Relaxed structures: amorphous B47Mg19Zr18Si16 oxide

A learned potential made each cell by melting and quenching, and DFT then relaxed it at 0 K.

A cell of the glass, with its volume free (B18Mg7O60Si6Zr7), relaxed in r2SCAN+rVV10:
98
Lattice="10.2471 0 0 0 10.2471 0 0 0 10.2471" pbc="T T T"
O 5.032 2.938 0.219
O 8.979 3.721 0.211
B 2.596 5.17 0.24
B 1.138 7.315 0.244
O 3.79 8.45 0.298
O 1.31 5.931 0.394
O 7.303 7.771 0.456
Mg 0.964 10.108 0.788
Zr 3.12 2.573 0.932
O 0.951 2.497 1.042
Zr 7.178 3.89 1.019
O 0.623 8.22 1.021
O 2.94 4.529 1.508
Mg 10.214 4.841 1.468
O 5.401 0.084 1.646
Si 6.915 0.632 1.585
O 5.89 5.364 1.702
O 7.086 2.171 2.031
O 8.39 5.261 1.977
O 9.995 0.854 2.134
B 0.161 2.158 2.095
Zr 7.225 6.856 2.274
Zr 4.095 9.006 2.422
O 7.952 9.938 2.465
O 3.071 7.111 2.688
O 2.114 9.748 2.691
O 3.414 1.965 2.751
Mg 4.213 5.389 2.776
O 10.036 3.106 3.024
O 0.729 6.249 2.987
O 5.598 7.906 3.044
B 9.092 0.239 3.138
O 8.828 7.322 3.437
B 2.026 6.699 3.531
B 9.836 6.513 3.747
Si 1.321 9.389 4.043
O 9.944 9.557 3.995
O 7.703 3.676 4.127
O 5.006 3.825 4.128
O 8.666 1.19 4.186
Si 8.999 2.774 4.294
O 2.661 5.551 4.343
O 4.546 10.055 4.377
O 6.516 5.94 4.468
Zr 4.043 2.028 4.58
O 1.706 7.863 4.566
Si 6.407 4.378 4.777
Mg 5.96 7.714 4.94
B 5.773 0.136 5.035
O 9.894 5.87 5.001
O 1.879 0.225 5.187
O 5.845 1.469 5.325
O 2.668 3.356 5.434
B 2.6 4.749 5.432
O 6.72 9.467 5.386
Mg 8.641 9.929 5.631
O 9.729 3.063 5.682
B 9.623 6.577 6.093
O 4.514 7.332 6.207
Mg 2.506 7.247 6.336
O 8.407 7.281 6.319
B 2.44 0.089 6.432
O 6.422 4.023 6.377
O 2.574 5.248 6.72
O 9.622 0.973 6.892
B 9.688 2.46 6.961
O 0.392 6.773 7.011
O 2.984 1.17 7.093
O 2.594 9.146 7.094
B 7.636 6.511 7.167
B 5.113 7.255 7.392
O 10.042 9.144 7.456
Zr 2.535 3.33 7.636
Si 7.419 3.955 7.638
O 8.24 5.357 7.581
O 6.395 6.831 7.582
O 0.595 2.838 7.774
O 8.472 2.765 7.767
B 9.982 0.183 7.976
O 4.476 3.047 8.125
Si 0.094 7.78 8.268
O 4.44 7.726 8.525
O 5.525 0.16 8.699
O 7.519 9.105 8.738
Zr 3.662 9.858 8.821
O 6.526 3.915 9.028
O 1.466 7.767 9.121
O 0.001 0.512 9.244
B 5.268 3.271 9.168
O 9.072 7.373 9.167
B 6.761 10.149 9.23
Mg 9.984 2.473 9.514
O 2.395 4.018 9.546
B 7.954 8.095 9.591
B 3.97 7.3 9.797
O 3.667 6.031 9.989
O 2.712 0.726 10.144
O 7.311 0.651 10.229

A cell of the glass, with its volume free (B18Mg8O61Si6Zr7), relaxed in r2SCAN+rVV10:
100
Lattice="10.5792 0 0 0 10.5792 0 0 0 10.5792" pbc="T T T"
O 2.451 5.205 0.241
O 7.639 10.359 0.375
Zr 2.384 9.749 0.485
O 0.961 1.075 0.582
B 4.686 8.011 0.844
O 8.537 3.937 1.2
O 4.025 0.31 1.279
B 7.128 7.552 1.307
Mg 9.867 2.105 1.363
O 3.797 3.146 1.403
O 3.442 8 1.385
Si 2.657 4.263 1.537
O 6.177 4.433 1.583
B 7.549 0.23 1.686
O 5.771 7.706 1.722
O 1.205 3.635 1.93
B 7.346 3.944 1.97
O 8.14 7.712 2.139
O 8.394 1.088 2.244
O 1.514 9.36 2.227
O 6.497 10.384 2.459
Si 4.909 0.338 2.617
O 3.244 5.191 2.756
Mg 2.361 7.077 2.843
O 5.303 1.853 3.115
B 0.974 3.006 3.147
O 7.446 3.392 3.239
Zr 4.916 3.983 3.229
O 0.45 6.865 3.186
O 10.259 2.681 3.347
B 0.843 9.6 3.357
O 10.038 9.581 3.479
Zr 9.37 7.559 3.738
Mg 5.334 8.016 3.75
O 4.497 9.875 3.74
O 2.009 2.724 3.992
Zr 7.206 1.487 4.203
O 5.82 5.555 4.162
Mg 9.099 3.921 4.261
O 8.556 5.729 4.382
O 3.442 7.635 4.397
O 1.449 9.894 4.554
O 7.035 7.765 4.719
Si 7.081 6.179 5.003
O 8.285 0.19 5.16
Mg 3.261 9.8 5.179
O 4.577 3.318 5.274
Zr 10.17 10.382 5.523
O 5.734 1.115 5.608
Si 1.955 2.212 5.571
O 8.151 2.864 5.595
O 3.311 1.242 5.714
B 3.091 7.282 5.674
O 9.901 8.16 5.794
O 0.583 1.455 5.87
B 4.6 1.985 5.858
O 2.586 6.073 6.013
O 2.061 3.46 6.549
O 7.237 5.686 6.555
O 3.236 8.364 6.608
O 4.963 6.357 6.803
B 8.264 2.812 6.937
Zr 3.565 4.624 7.018
O 4.781 2.237 7.41
B 6.119 5.75 7.401
Si 9.725 8.322 7.389
Mg 5.956 0.57 7.567
O 9.436 3.021 7.577
B 5.889 3.053 7.617
O 5.882 9.066 7.622
O 9.995 9.942 7.576
O 7.123 2.443 7.682
O 5.646 4.356 7.742
O 8.162 8.092 7.836
B 7.172 9.009 8.027
O 0.274 7.594 8.304
Zr 4.251 7.718 8.312
O 3.285 5.924 8.731
O 6.206 6.458 8.702
O 7.571 10.22 8.7
O 0.966 2.25 9.008
Si 10.019 2.778 9.071
O 3.471 3.676 9.224
B 1.016 8.364 9.197
O 2.39 8.41 9.292
B 3.077 4.889 9.64
Mg 9.507 10.396 9.556
O 2.708 0.767 9.664
O 5.818 0.927 9.682
B 7.106 6.255 9.704
O 7.781 5.074 9.769
B 6.883 0.17 9.866
O 9.191 1.71 9.949
O 9.946 4.169 9.932
B 1.524 1.413 9.95
O 0.412 9.215 10.092
O 4.882 8.429 10.151
Mg 4.163 1.964 10.375
B 8.737 4.462 10.504
O 7.354 7.257 10.571

A cell of the glass, with its volume free (B18Mg7O60Si6Zr7), relaxed in r2SCAN+rVV10:
98
Lattice="10.5507 0 0 0 10.5507 0 0 0 10.5507" pbc="T T T"
B 6.671 1.829 0.17
O 10.283 6.267 0.296
O 0.04 0.652 0.373
O 2.945 0.804 0.466
O 3.424 4.584 0.569
Si 10.219 2.245 0.712
Si 8.906 5.71 0.995
O 1.056 2.947 1.107
Zr 2.975 2.74 1.188
O 7.966 9.31 1.194
Mg 3.559 9.604 1.157
O 6.901 2.361 1.402
Zr 1.402 7.667 1.535
B 8.741 8.266 1.477
O 8.21 7.003 1.737
O 10.064 8.523 1.742
O 9.246 1.909 1.929
Mg 9.495 10.453 1.934
O 3.469 7.805 2.03
O 8.993 4.59 2.155
Mg 6.448 9.565 2.386
B 7.82 2.037 2.464
O 4.742 10.436 2.458
O 1.415 6.062 2.651
O 1.736 9.499 2.717
B 4.411 7.257 2.874
O 7.584 0.699 2.956
O 5.697 7.721 3.016
O 3.944 2.005 3.073
O 2.737 3.9 3.216
B 8.068 4.302 3.19
B 4.678 0.788 3.44
O 7.759 3.025 3.49
Si 2.49 5.49 3.707
O 3.964 6.187 3.663
O 9.693 0.033 3.929
B 3.616 3.091 3.944
O 7.466 5.302 3.873
B 1.622 9.539 4.045
B 8.18 0.108 4.121
O 7.618 9.306 4.087
Zr 7.516 7.214 4.258
O 1.402 0.284 4.725
O 5.202 0.677 4.672
B 0.016 0.33 4.914
O 9.433 7.13 4.862
O 1.519 8.494 4.907
O 4.053 3.334 5.139
O 1.812 5.58 5.161
O 7.89 0.799 5.348
Mg 6.449 9.916 5.725
Zr 0.564 7.023 5.874
O 6.469 7.911 5.9
Mg 5.41 2.19 5.952
O 10.209 0.6 6.201
O 9.754 3.286 6.215
B 8.72 0.615 6.53
B 0.328 3.893 6.722
Mg 1.571 1.094 6.8
O 1.452 3.105 6.868
O 3.593 1.523 7.013
B 5.88 7.299 6.968
O 8.364 9.831 7.026
O 6.146 5.938 7.068
B 8.801 2.98 7.172
O 0.261 5.18 7.189
O 5.651 0.293 7.314
O 8.432 1.701 7.427
O 5.299 3.676 7.365
B 5.267 5.037 7.565
B 4.406 0.659 7.704
O 9.747 7.49 7.67
O 1.822 7.363 7.799
O 5.111 8.037 7.806
Zr 3.212 3.591 7.859
O 8.347 4.002 7.976
O 4.106 5.45 8.223
Si 8.953 8.828 8.17
O 4.008 0.191 8.927
O 1.689 0.683 8.868
Zr 0.592 6.321 8.873
Mg 3.592 7.435 8.922
O 10.111 9.665 8.949
O 7.682 8.462 9.074
O 1.87 4.609 9.243
Zr 5.952 9.509 9.27
O 3.316 2.45 9.518
Si 8.085 3.706 9.545
B 3.007 1.02 9.602
O 6.811 2.732 9.666
Si 0.772 10.237 9.813
O 9.485 2.993 10.046
O 7.975 5.12 10.338
B 2.583 5.215 10.291
O 2.302 6.574 10.343
O 4.658 8.606 10.328
O 6.324 0.553 10.457
O 1.658 9.069 10.48

A cell of the glass, with its volume free (B18Mg7O60Si6Zr7), relaxed in r2SCAN+rVV10:
98
Lattice="10.3778 0 0 0 10.3778 0 0 0 10.3778" pbc="T T T"
Mg 9.378 4.381 0.045
O 1.969 8.713 0.08
B 5.26 2.76 0.4
O 7.805 5.477 0.701
B 1.799 3.903 0.765
O 1.391 2.633 0.937
O 6.506 3.12 0.902
O 9.379 2.679 1.044
O 4.294 2.286 1.218
B 1.549 8.123 1.235
B 0.173 2.148 1.384
Si 6.651 4.661 1.435
O 5.18 5.32 1.351
Mg 8.434 0.837 1.545
O 10.176 5.635 1.508
Zr 8.902 7.417 1.495
O 5.066 8.029 1.564
O 0.293 8.438 1.714
O 7.644 9.196 1.714
O 2.504 4.472 1.814
O 2.408 7.173 1.755
O 5.593 0.237 2.045
O 0.201 0.992 2.165
Si 6.106 9.075 2.318
Si 4.401 1.251 2.484
Zr 4.004 6.349 2.564
O 3.007 0.454 2.655
B 10.164 5.305 2.805
O 7.579 6.958 2.902
B 2.667 3.946 3.104
O 6.935 4.468 3.1
O 10.215 3.986 3.212
O 7.994 1.564 3.326
Zr 1.418 0.654 3.784
O 4.821 2.154 3.772
O 2.175 2.875 3.766
O 9.994 6.281 3.761
O 3.48 4.764 3.853
Si 7.049 5.904 3.944
O 5.979 8.821 3.941
Mg 6.622 2.715 4.132
O 3.764 7.906 4.074
O 5.531 6.426 4.26
O 1.658 8.963 4.343
B 10.253 3.602 4.519
Si 8.891 1.191 4.602
B 5.176 7.883 4.622
O 9.643 10.167 4.57
O 10.202 2.239 4.783
B 2.604 8.107 4.815
B 9.484 5.915 5.088
O 8.058 5.665 5.172
O 2.974 1.081 5.327
Zr 3.726 3.142 5.476
O 10.233 4.574 5.495
O 5.692 3.786 5.577
Mg 0.135 8.776 5.646
O 7.845 1.657 5.789
O 9.952 6.893 6.028
O 2.415 7.42 5.993
O 5.1 7.971 6.054
O 5.869 0.409 6.225
O 1.193 0.112 6.352
B 2.546 0.342 6.361
Mg 1.237 5.753 6.395
O 2.979 4.856 6.473
B 6.972 1.025 6.648
B 6.176 4.367 6.74
O 7.229 3.709 7.296
O 5.621 5.456 7.306
Zr 3.974 6.513 7.296
O 3.915 2.535 7.403
O 3.282 10.245 7.421
O 7.576 8.155 7.534
Zr 5.918 9.143 7.476
O 9.804 0.993 7.573
B 0.431 10.374 7.61
O 10.319 9.001 7.719
O 7.256 0.819 8.02
Zr 9.223 7.191 8.067
B 8.189 3.989 8.193
O 0.897 6.144 8.302
O 8.717 5.195 8.501
B 2.684 0.396 8.585
O 4.689 8.12 8.628
Si 8.717 1.273 8.716
B 4.151 2.227 8.686
O 1.344 0.296 8.77
O 8.694 2.915 8.929
B 1.808 5.669 9.191
O 3.093 6.157 9.213
O 3.504 1.169 9.337
O 5.069 2.927 9.435
O 9.269 7.791 9.939
O 8.987 0.396 10.026
O 1.416 4.592 10.012
Mg 0.163 9.43 9.967
Mg 3.754 7.854 10.306

A cell of the glass, with its volume free (B18Mg7O60Si6Zr7), relaxed in r2SCAN+rVV10:
98
Lattice="10.4717 0 0 0 10.4717 0 0 0 10.4717" pbc="T T T"
O 9.432 2.674 0.029
O 4.383 4.371 0.162
O 2.966 7.639 0.214
Mg 4.725 6.575 0.331
O 6.573 5.485 0.435
O 6.594 2.844 0.556
Si 6.409 1.266 0.83
O 7.809 0.49 0.922
Si 5.834 4.201 0.959
B 1.802 7.696 1.028
O 1.029 6.577 1.059
Mg 7.664 6.888 1.087
O 8.995 8.933 1.079
B 9.902 3.164 1.203
O 10.333 4.44 1.312
O 5.903 7.861 1.424
B 8.165 9.862 1.675
O 1.583 8.725 1.848
O 5.613 1.151 2.233
O 3.394 5.581 2.246
O 9.846 2.296 2.271
O 5.428 4.263 2.527
B 4.263 0.998 2.56
O 3.536 2.175 2.692
Zr 1.282 5.404 2.692
O 3.753 10.269 2.715
B 2.201 2.303 2.937
O 7.685 9.671 2.911
O 1.385 1.157 3.004
B 0.015 1.387 3.02
B 4.231 4.794 2.99
O 7.922 6.866 2.999
O 1.655 3.512 3.145
Zr 6.097 8.207 3.379
Zr 2.347 9.142 3.633
O 9.707 0.637 3.844
O 10.042 5.95 3.765
O 4.027 8.029 3.878
B 8.807 6.588 3.956
O 1.871 6.961 4.238
O 3.978 4.607 4.327
Mg 7.46 0.595 4.371
O 5.895 6.689 4.724
O 0.326 9.063 4.65
O 5.961 9.846 4.7
B 9.869 10.048 4.771
O 6.941 2.552 5.201
Zr 3.887 6.508 5.252
O 8.692 7.004 5.285
Mg 5.039 3.327 5.412
O 2.903 10.123 5.432
O 4.175 1.576 5.541
B 2.922 1.032 5.614
Zr 0.307 6.953 5.632
O 8.859 10.153 5.683
O 1.751 1.696 5.832
B 7.837 3.228 5.935
Mg 7.033 6.389 6.301
O 9.052 2.778 6.443
O 2.062 5.72 6.409
Zr 4.944 10.026 6.363
O 7.793 4.531 6.501
O 5.043 5.066 6.59
O 10.197 5.049 6.739
O 4.437 7.91 6.759
B 1.087 1.951 7.024
B 9.106 4.179 7.162
O 0.21 8.007 7.334
O 6.685 10.465 7.306
Si 1.239 4.799 7.505
Zr 8.749 0.552 7.574
O 0.253 1.035 7.602
O 1.328 3.184 7.575
O 6.532 7.512 7.849
O 4.013 0.558 7.936
B 4.587 5.072 7.866
B 5.138 7.465 7.993
O 2.328 8.559 8.247
O 4.081 3.874 8.337
B 0.981 8.398 8.36
O 9.138 4.106 8.615
O 4.592 6.218 8.614
O 8.049 1.981 8.763
O 1.336 5.421 8.944
Mg 6.614 9.276 8.884
O 8.561 9.489 9.002
O 4.797 8.492 9.112
B 8.847 2.93 9.294
Si 4.053 0.85 9.479
B 3.956 3.533 9.646
O 0.48 8.666 9.636
Si 3.245 8.779 9.552
O 3.559 2.287 10.01
O 8.952 6.959 10.043
Si 9.378 8.507 10.006
O 5.602 0.576 10.053
Mg 10.338 5.551 10.112
O 3.117 10.23 10.232

A cell of the glass, with its volume free (B18Mg8O61Si7Zr6), relaxed in r2SCAN+rVV10:
100
Lattice="10.5169 0 0 0 10.5169 0 0 0 10.5169" pbc="T T T"
O 4.996 2.999 0.026
O 9.976 6.503 0.014
Si 9.134 9.618 0.095
O 2.924 3.904 0.713
O 10.391 8.886 0.856
B 1.898 1.667 0.993
O 10.368 4.328 0.982
O 7.79 9.66 0.963
O 3.872 8.728 1.12
Si 10.411 7.341 1.379
B 10.182 3.063 1.451
O 6.742 1.733 1.646
O 4.066 6.344 1.593
O 2.958 1.191 1.686
O 0.862 2.317 1.652
O 8.989 2.517 1.689
O 1.318 6.722 1.81
Mg 4.815 2.176 2.012
B 7.652 2.674 2.018
B 3.998 7.609 1.952
Zr 2.491 5.176 2.254
O 9.288 7.232 2.549
O 7.169 3.773 2.71
Zr 7.312 10.434 2.736
Mg 3.108 9.996 2.768
O 3.916 3.559 3.164
O 9.37 9.613 3.215
O 5.271 0.193 3.285
O 3.856 8.068 3.265
O 1.264 9.334 3.337
B 0.158 10.12 3.333
O 0.992 4.356 3.51
B 8.883 8.221 3.493
O 0.182 0.922 3.658
Mg 1.407 2.387 3.727
O 7.396 8.495 3.662
O 9.206 4.242 3.774
B 7.847 4.345 3.758
O 8 1.304 3.965
O 2.956 5.992 4.149
B 10.372 4.832 4.156
B 3.332 7.285 4.28
B 3.978 3.653 4.529
O 3.21 0.102 4.706
O 7.191 4.964 4.762
Si 4.811 0.068 4.9
O 9.281 7.942 4.863
O 2.899 2.975 5.143
B 5.901 5.293 5.131
O 10.491 5.801 5.12
O 4.909 4.319 5.259
Mg 1.808 9.382 5.311
Zr 9.323 1.132 5.412
O 5.705 6.572 5.496
O 2.987 7.863 5.461
O 0.376 2.719 5.579
O 5.376 9.231 5.618
O 5.414 1.288 5.793
B 9.827 6.996 5.798
Zr 7.299 8.248 5.785
Mg 1.841 6.242 5.949
O 0.48 0.02 6.03
O 7.945 10.173 6.232
Si 1.769 2.932 6.337
O 0.419 7.48 6.621
Mg 4.529 7.545 6.727
O 8.304 2.237 6.788
O 8.685 6.884 6.758
O 1.898 4.395 7.045
B 1.031 0.383 7.245
Zr 6.68 1.06 7.314
O 2.016 1.676 7.312
O 3.138 6.473 7.665
O 6.239 7.921 7.708
O 2.072 9.903 7.657
O 0.03 0.672 8.181
Mg 8.519 3.504 8.228
Si 2.577 5.165 8.364
Zr 9.894 7.304 8.455
O 4.866 1.634 8.599
O 6.503 10.098 8.646
Mg 3.166 0.822 8.678
O 9.316 5.202 8.712
B 6.126 8.811 8.724
B 2.102 9.004 8.738
O 6.882 2.689 8.945
O 3.749 4.257 9.012
O 1.215 8.126 9.087
O 8.922 8.835 9.198
B 5.621 2.457 9.369
O 10.189 3.041 9.377
O 1.337 5.272 9.388
O 3.318 9.368 9.426
Si 0.099 1.488 9.543
O 5.431 8.391 9.891
Si 10.357 4.88 9.956
O 1.695 1.395 10.134
B 3.86 3.772 10.287
B 4.23 8.779 10.301
O 9.636 0.651 10.484
